Relaxed point defects in RbBS2 (R-3c)

Each is one defect in a periodic cell, named by the atoms that it adds and removes. Nearby atoms may have rearranged, and its site needn't be the most stable one. Unless it was free, the lattice is the bulk crystal's, which may come from another functional.

Rb in place of one S atom (B12Rb13S23, charge -1, atomic moments summing to 0.9 μB), loosely relaxed in r2SCAN:
48
Lattice="-7.9922 -4.6143 5.9765 0 9.2286 5.9765 -7.9922 4.6143 -5.9765" pbc="T T T"
B -5.91 4.778 -3.409
B -8.622 5.872 -3.308
S -10.164 3.106 -3.094
S -7.045 3.406 -3.029
B -8.755 4.25 -2.983
Rb -8.837 8.816 -1.268
Rb -3.545 2.926 -0.819
Rb -11.734 1.541 -0.621
S -6.206 4.645 0.618
B -7.138 3.071 0.74
S -6.229 1.55 0.765
S -8.963 3.001 0.816
B -9.851 4.598 0.845
B -7.173 6.193 0.768
S -6.33 7.75 0.758
S -11.62 4.58 0.868
S -8.996 6.215 0.942
S -1.81 2.513 2.02
Rb -3.761 6.127 2.243
Rb -11.709 7.608 2.243
Rb -8.834 0.029 2.281
S -12.14 0.017 2.351
S -14.808 1.738 2.394
S -6.359 -1.656 3.694
Rb -4.22 1.206 3.729
S -14.184 5.993 3.738
Rb -7.27 9.404 3.694
S -3.606 9.076 3.759
Rb -12.27 3.085 3.861
S -7.033 6.176 4.981
S -9.77 7.674 5.143
S -7.018 2.965 5.202
B -6.148 4.576 5.164
S -4.371 4.566 5.23
B -8.86 6.144 5.195
S -9.754 1.507 5.331
B -8.849 3.028 5.33
S -9.789 4.597 5.471
Rb -0.798 9.05 6.011
Rb -7.199 -0.067 6.737
Rb -4.615 7.687 6.709
Rb -12.479 6.244 6.859
S -8.993 6.027 8.97
B -9.88 4.383 9.115
S -8.935 2.799 9.163
B -7.232 6.041 9.427
B -7.162 2.874 9.529
S -6.252 4.496 9.714

Rb in place of one S atom (B12Rb13S23, charge +2, atomic moments summing to 0.5 μB), loosely relaxed in r2SCAN:
48
Lattice="-7.9922 -4.6143 5.9765 0 9.2286 5.9765 -7.9922 4.6143 -5.9765" pbc="T T T"
B -8.389 6.484 -3.671
S -10.146 3.241 -2.985
B -6.26 4.733 -3
S -6.967 3.036 -2.815
S -7.301 6.146 -2.307
B -8.672 3.254 -2.099
Rb -8.922 8.89 -1.051
Rb -3.556 3.094 -0.974
Rb -11.807 1.403 -0.762
S -8.742 3.129 -0.153
Rb -8.35 13.439 0.281
B -6.934 3.079 0.462
B -9.771 4.615 0.52
S -6.19 1.514 0.622
S -11.5 4.429 0.61
S -6.048 4.63 0.74
B -7.074 6.167 0.793
S -6.264 7.731 0.837
S -8.899 6.11 1.056
S -1.76 2.882 1.973
Rb -8.892 0.183 2.157
S -12.682 0.264 2.224
Rb -3.642 6.115 2.209
Rb -11.691 7.442 2.197
S -6.314 -1.573 3.527
Rb -4.339 1.441 3.624
S -14.299 6.096 3.697
Rb -7.151 9.003 3.723
S -3.618 9.161 3.662
Rb -12.374 3.205 3.8
S -7.083 2.935 5.087
S -9.817 1.476 5.189
B -8.912 2.996 5.246
B -6.202 4.533 5.213
S -4.422 4.523 5.241
S -9.801 7.645 5.209
B -8.908 6.105 5.29
S -7.073 6.149 5.253
S -9.86 4.555 5.452
Rb -7.109 -0.057 6.557
Rb -4.538 7.607 6.65
Rb -12.492 6.239 6.793
S -8.983 2.939 9.232
S -9.028 6.178 9.233
B -9.873 4.553 9.32
B -7.197 6.139 9.325
B -7.159 3.002 9.372
S -6.218 4.577 9.37

Rb in place of one S atom (B12Rb13S23, charge -2, atomic moments summing to 0.4 μB), loosely relaxed in r2SCAN:
48
Lattice="-7.9922 -4.6143 5.9765 0 9.2286 5.9765 -7.9922 4.6143 -5.9765" pbc="T T T"
B -5.909 4.811 -3.454
B -8.659 5.873 -3.28
S -10.129 3.018 -3.146
S -7.037 3.465 -3
B -8.769 4.289 -2.955
Rb -8.773 8.616 -1.322
Rb -3.598 2.921 -0.873
Rb -11.763 1.572 -0.622
S -6.198 4.636 0.636
S -6.239 1.531 0.747
B -7.135 3.063 0.737
S -8.958 3.009 0.805
B -7.15 6.187 0.842
S -6.291 7.735 0.83
S -11.598 4.607 0.877
B -9.825 4.617 0.87
S -8.956 6.214 1.127
S -1.818 2.532 1.892
Rb -3.711 6.037 2.241
Rb -11.731 7.625 2.231
Rb -8.851 0.031 2.273
S -12.111 0.063 2.34
S -14.838 1.745 2.367
S -6.376 -1.663 3.658
Rb -4.021 1.148 3.711
S -14.171 5.963 3.746
S -3.612 9.067 3.673
Rb -7.452 9.522 3.651
Rb -12.309 3.064 3.861
S -7.058 6.199 5.008
S -7.039 2.989 5.227
B -6.168 4.598 5.174
S -4.388 4.577 5.226
B -8.886 6.165 5.21
S -9.807 7.691 5.151
S -9.766 1.516 5.334
B -8.871 3.044 5.341
S -9.816 4.612 5.459
Rb -0.704 9.086 6.071
Rb -7.206 -0.073 6.723
Rb -4.574 7.701 6.682
Rb -12.561 6.325 6.847
S -8.983 5.993 8.913
S -8.938 2.774 9.243
B -9.86 4.355 9.164
B -7.219 6.017 9.397
B -7.15 2.856 9.544
S -6.247 4.484 9.701

B in place of one S atom (B13Rb12S23, charge +1), loosely relaxed in r2SCAN:
48
Lattice="-7.9922 -4.6143 5.9765 0 9.2286 5.9765 -7.9922 4.6143 -5.9765" pbc="T T T"
B -8.529 3.426 -3.77
S -6.914 5.881 -3.762
B -8.535 5.133 -3.712
Rb -3.715 3.135 -0.873
Rb -11.484 1.495 -0.844
Rb -8.953 9.532 -0.414
S -9.063 6.174 0.419
B -7.235 6.172 0.595
S -6.382 7.723 0.622
S -11.642 4.484 0.709
B -9.871 4.546 0.677
S -6.23 4.638 0.682
S -6.216 1.548 0.781
B -7.152 3.058 0.768
S -8.974 2.958 0.88
S -6.783 12.054 1.995
B -13.808 -0.252 2.083
S -12.077 -0.092 2.082
Rb -8.754 -0.147 2.213
Rb -11.682 7.46 2.211
B -1.552 1.809 2.324
S -2.317 3.249 2.342
Rb -3.858 6.343 2.32
S -9.814 11.47 2.333
Rb -12.357 2.941 3.719
Rb -7.168 9.313 3.722
S -6.201 -1.608 3.828
S -14.33 6.064 3.762
S -3.604 9.291 3.803
Rb -4.72 1.444 3.867
S -8.929 -3.02 4.028
S -9.778 4.562 4.995
B -8.818 6.123 5.023
S -6.985 6.186 4.974
S -9.716 7.649 5.029
B -8.837 3.024 5.33
B -6.154 4.587 5.301
S -4.382 4.576 5.301
S -9.731 1.494 5.369
S -7.029 3.014 5.66
Rb -12.205 6.018 6.614
Rb -4.568 7.718 6.734
Rb -7.191 -0.162 6.828
S -9.003 2.996 9.569
B -7.17 3.011 9.702
S -6.155 4.538 9.766
B -9.823 4.62 9.782
B -7.107 6.099 9.838

B in place of one S atom (B13Rb12S23, charge -1), loosely relaxed in r2SCAN:
48
Lattice="-7.9922 -4.6143 5.9765 0 9.2286 5.9765 -7.9922 4.6143 -5.9765" pbc="T T T"
S -7.164 2.989 -3.777
B -9.404 4.614 -3.769
B -6.292 4.592 -3.785
S -7.186 6.183 -3.803
B -9.077 3.072 -3.744
Rb -3.559 3.027 -0.771
Rb -11.558 1.587 -0.729
Rb -8.834 9.246 -0.734
S -6.116 4.61 0.745
S -6.189 1.513 0.795
S -8.905 2.997 0.802
B -7.073 3.048 0.776
S -11.546 4.612 0.812
B -9.775 4.609 0.785
S -8.908 6.222 0.78
B -7.079 6.168 0.764
S -6.193 7.701 0.783
S -12.477 -0.007 2.218
Rb -8.875 -0.001 2.234
B -1.136 1.544 2.196
S -1.879 3.191 2.2
Rb -3.542 6.135 2.222
Rb -11.523 7.703 2.254
S -9.888 10.676 2.272
S -6.19 -1.51 3.678
Rb -12.521 2.968 3.724
S -14.172 6.14 3.696
S -3.553 9.219 3.664
Rb -4.191 1.492 3.753
Rb -7.185 9.278 3.759
S -7.058 2.991 5.123
S -9.789 1.524 5.169
B -8.891 3.049 5.164
S -9.85 4.61 5.187
B -6.187 4.603 5.216
S -4.419 4.602 5.227
B -8.885 6.167 5.248
S -7.053 6.217 5.3
S -9.775 7.697 5.267
Rb -7.179 -0.043 6.695
Rb -12.47 6.22 6.712
Rb -4.208 7.72 6.699
S -8.898 3.004 9.645
S -8.902 6.223 9.64
B -7.069 3.057 9.68
B -9.773 4.613 9.654
S -6.115 4.619 9.697
B -7.071 6.181 9.67

B in place of one S atom (B13Rb12S23, charge -2, atomic moments summing to 0.5 μB), loosely relaxed in r2SCAN:
48
Lattice="-7.9922 -4.6143 5.9765 0 9.2286 5.9765 -7.9922 4.6143 -5.9765" pbc="T T T"
S -7.177 3.03 -3.833
B -9.11 3.148 -3.805
B -9.734 4.625 -3.803
B -6.272 4.61 -3.795
B -9.097 6.095 -3.756
S -7.165 6.195 -3.758
Rb -11.441 1.788 -0.876
Rb -8.794 9.213 -0.734
Rb -3.438 2.794 -0.582
S -6.139 4.599 0.601
S -6.279 1.503 0.788
B -7.118 3.06 0.788
B -7.055 6.177 0.77
S -6.134 7.688 0.774
S -11.555 4.709 0.9
B -9.787 4.68 0.905
S -8.876 6.269 0.931
S -8.94 3.059 0.991
S -12.439 -0.01 2.192
Rb -8.98 -0.027 2.217
Rb -3.53 6.047 2.196
Rb -11.566 7.818 2.25
S -9.816 10.65 2.187
S -1.795 3.213 2.288
S -3.567 9.138 3.582
S -6.27 -1.518 3.696
Rb -4.154 1.478 3.73
Rb -12.501 2.916 3.726
S -14.136 6.145 3.718
Rb -7.174 9.333 3.692
S -14.134 9.231 3.926
S -7.042 2.991 5.146
S -9.762 1.515 5.179
B -8.874 3.045 5.161
S -9.836 4.607 5.159
B -6.171 4.606 5.18
S -4.408 4.605 5.201
B -8.873 6.168 5.187
S -7.041 6.222 5.198
S -9.763 7.696 5.21
Rb -7.167 -0.056 6.746
Rb -12.469 6.265 6.707
Rb -4.193 7.714 6.701
S -8.936 6.163 9.501
S -8.888 2.954 9.616
B -9.79 4.547 9.604
B -7.064 3.042 9.738
B -7.114 6.157 9.703
